Relaxed surfaces of ZnNi2Ba4 (P-3m1)

Miller indices refer to the conventional cell with roughly a = 4.2 Å, c = 16.3 Å. A slab's termination, or an adsorbate's site, needn't be the most stable one. Unless it was free, the lattice is the bulk crystal's, which may come from another functional.

A (0001) slab (4 Ba, 2 Ni and 1 Zn atoms), relaxed in RPBE with the first 5 atoms held:
7
Lattice="4.4071 0 0 -2.2036 3.8167 0 0 0 28.7967" pbc="T T F"
Ba 0 2.544 6.725
Ni 2.204 1.272 8.9
Zn 0 0 9.229
Ni 0 2.544 9.55
Ba 2.204 1.272 11.826
Ba 0 2.544 15.876
Ba 2.204 1.272 19.576

A (0001) slab with H added as an adsorbate (12 Ba, 1 H, 6 Ni and 3 Zn atoms), relaxed in RPBE with the first 15 atoms held:
22
Lattice="0 7.6333 0 -6.6107 3.8167 0 0 0 28.7967" pbc="T T F"
Ba -4.407 2.544 6.725
Ba 0 2.544 6.725
Ba -2.204 6.361 6.725
Ni -2.204 1.272 8.9
Ni -4.407 5.089 8.9
Ni 0 5.089 8.9
Zn 0 0 9.229
Zn -2.204 3.817 9.229
Zn -4.407 7.633 9.229
Ni -4.407 2.544 9.55
Ni 0 2.544 9.55
Ni -2.204 6.361 9.55
Ba -2.204 1.272 11.826
Ba -4.407 5.089 11.826
Ba 0 5.089 11.826
Ba -4.34 2.583 15.84
Ba -6.585 6.398 15.834
Ba -2.159 6.365 15.834
Ba -2.135 1.473 19.619
Ba -4.2 5.048 19.619
Ba -0.072 5.047 19.624
H -2.137 3.855 20.658

A (0001) slab with H added as an adsorbate (12 Ba, 1 H, 6 Ni and 3 Zn atoms), relaxed in RPBE with the first 15 atoms held:
22
Lattice="0 7.6333 0 -6.6107 3.8167 0 0 0 28.7967" pbc="T T F"
Ba -4.407 2.544 6.725
Ba 0 2.544 6.725
Ba -2.204 6.361 6.725
Ni -2.204 1.272 8.9
Ni -4.407 5.089 8.9
Ni 0 5.089 8.9
Zn 0 0 9.229
Zn -2.204 3.817 9.229
Zn -4.407 7.633 9.229
Ni -4.407 2.544 9.55
Ni 0 2.544 9.55
Ni -2.204 6.361 9.55
Ba -2.204 1.272 11.826
Ba -4.407 5.089 11.826
Ba 0 5.089 11.826
Ba -0.046 2.518 15.716
Ba -2.251 6.335 15.887
Ba -4.453 10.149 15.887
Ba -2.191 1.28 19.629
Ba -0.095 4.907 19.617
Ba -4.612 5.097 19.617
H -0.095 2.49 20.583

A (0001) slab with S added as an adsorbate (12 Ba, 6 Ni, 1 S and 3 Zn atoms), relaxed in RPBE with the first 15 atoms held:
22
Lattice="0 7.6333 0 -6.6107 3.8167 0 0 0 28.7967" pbc="T T F"
Ba -4.407 2.544 6.725
Ba 0 2.544 6.725
Ba -2.204 6.361 6.725
Ni -2.204 1.272 8.9
Ni -4.407 5.089 8.9
Ni 0 5.089 8.9
Zn 0 0 9.229
Zn -2.204 3.817 9.229
Zn -4.407 7.633 9.229
Ni -4.407 2.544 9.55
Ni 0 2.544 9.55
Ni -2.204 6.361 9.55
Ba -2.204 1.272 11.826
Ba -4.407 5.089 11.826
Ba 0 5.089 11.826
Ba -4.407 2.544 15.815
Ba 0 2.544 15.838
Ba -2.204 6.361 15.838
Ba -2.228 1.286 19.692
Ba -4.407 5.061 19.692
Ba -6.587 8.919 19.692
S -4.407 2.544 21.17

A (0001) slab with S added as an adsorbate (12 Ba, 6 Ni, 1 S and 3 Zn atoms), relaxed in RPBE with the first 15 atoms held:
22
Lattice="0 7.6333 0 -6.6107 3.8167 0 0 0 28.7967" pbc="T T F"
Ba -4.407 2.544 6.725
Ba 0 2.544 6.725
Ba -2.204 6.361 6.725
Ni -2.204 1.272 8.9
Ni -4.407 5.089 8.9
Ni 0 5.089 8.9
Zn 0 0 9.229
Zn -2.204 3.817 9.229
Zn -4.407 7.633 9.229
Ni -4.407 2.544 9.55
Ni 0 2.544 9.55
Ni -2.204 6.361 9.55
Ba -2.204 1.272 11.826
Ba -4.407 5.089 11.826
Ba 0 5.089 11.826
Ba -4.402 2.542 15.819
Ba 0 2.55 15.819
Ba -2.208 6.358 15.819
Ba -2.118 1.223 19.723
Ba -4.492 5.04 19.723
Ba 0 5.187 19.723
S 0 0 21.319
